Relaxed point defects in RhPtLiO4 (P2/m)

Each is one defect in a periodic cell, named by the atoms that it adds and removes. Nearby atoms may have rearranged, and its site needn't be the most stable one. Unless it was free, the lattice is the bulk crystal's, which may come from another functional.

N in place of one O atom (Li12NO47Pt12Rh12, charge +1), loosely relaxed in r2SCAN:
84
Lattice="2.7523 0 10.1413 10.5472 0 1.1384 5.2736 9.3453 0.5692" pbc="T T T"
Rh 0.204 0.012 0.046
Pt 2.815 1.556 0.397
Pt 2.809 4.691 0.518
Rh 5.455 0.007 0.684
Rh 5.456 3.13 0.661
Rh 5.459 6.223 0.656
Pt 8.094 7.817 0.945
Pt 8.096 1.569 0.968
Pt 8.091 4.683 1.088
Rh 10.745 3.136 1.229
Rh 10.735 6.229 1.239
N 3.627 0.008 1.295
O 3.617 3.091 1.524
Pt 13.366 7.802 1.537
O 6.204 1.566 1.742
O 6.22 7.81 1.693
O 6.157 4.68 1.778
O 8.88 0.02 2.026
O 8.906 3.092 2.116
O 8.886 6.298 2.08
O 11.488 1.543 2.294
O 11.478 7.799 2.31
O 11.435 4.687 2.369
O 14.168 6.288 2.68
Li 4.662 1.333 3.011
Li 4.583 4.367 2.967
Li 9.813 1.232 3.501
Li 9.848 7.435 3.535
Li 9.897 4.265 3.563
Li 15.106 7.445 4.087
O 3.027 1.591 4.204
O 5.646 3.159 4.438
O 5.648 6.281 4.432
O 5.632 0.048 4.477
O 8.348 4.714 4.745
O 8.304 1.604 4.778
O 8.312 7.832 4.768
O 10.902 0.055 5.027
O 10.926 3.166 5.051
O 10.937 6.29 5.055
Rh 3.773 0.039 5.3
Rh 3.789 3.158 5.277
O 13.596 4.711 5.321
O 13.569 7.825 5.348
Pt 6.411 1.605 5.542
Pt 6.452 4.717 5.492
Pt 6.411 7.833 5.523
Rh 9.05 0.039 5.866
Rh 9.058 3.159 5.866
Rh 9.066 6.268 5.855
O 1.886 0.024 6.073
Pt 11.683 1.59 6.121
Pt 11.723 4.719 6.11
Pt 11.688 7.84 6.138
O 4.613 4.71 6.348
O 4.542 1.607 6.37
Rh 14.338 6.263 6.413
O 7.156 3.158 6.628
O 7.166 6.285 6.609
O 7.166 0.07 6.658
O 9.816 1.598 6.949
O 9.866 4.718 6.926
O 9.81 7.828 6.949
O 12.45 3.137 7.208
O 12.456 6.292 7.218
O 15.099 7.815 7.499
Li 8.056 1.588 7.966
Li 8.039 7.731 7.971
Li 5.386 4.575 8.072
Li 13.424 1.982 8.625
Li 13.488 7.388 8.636
Li 10.302 4.689 8.7
O 4.83 0.023 9.42
O 4.838 3.233 9.455
O 7.439 1.576 9.729
O 7.424 7.781 9.729
O 7.377 4.679 9.779
O 10.122 0.017 10.025
O 10.098 6.134 10.032
O 10.118 3.179 10.079
O 12.698 1.583 10.294
O 12.722 7.786 10.293
O 12.661 4.689 10.368
O 15.394 6.198 10.638
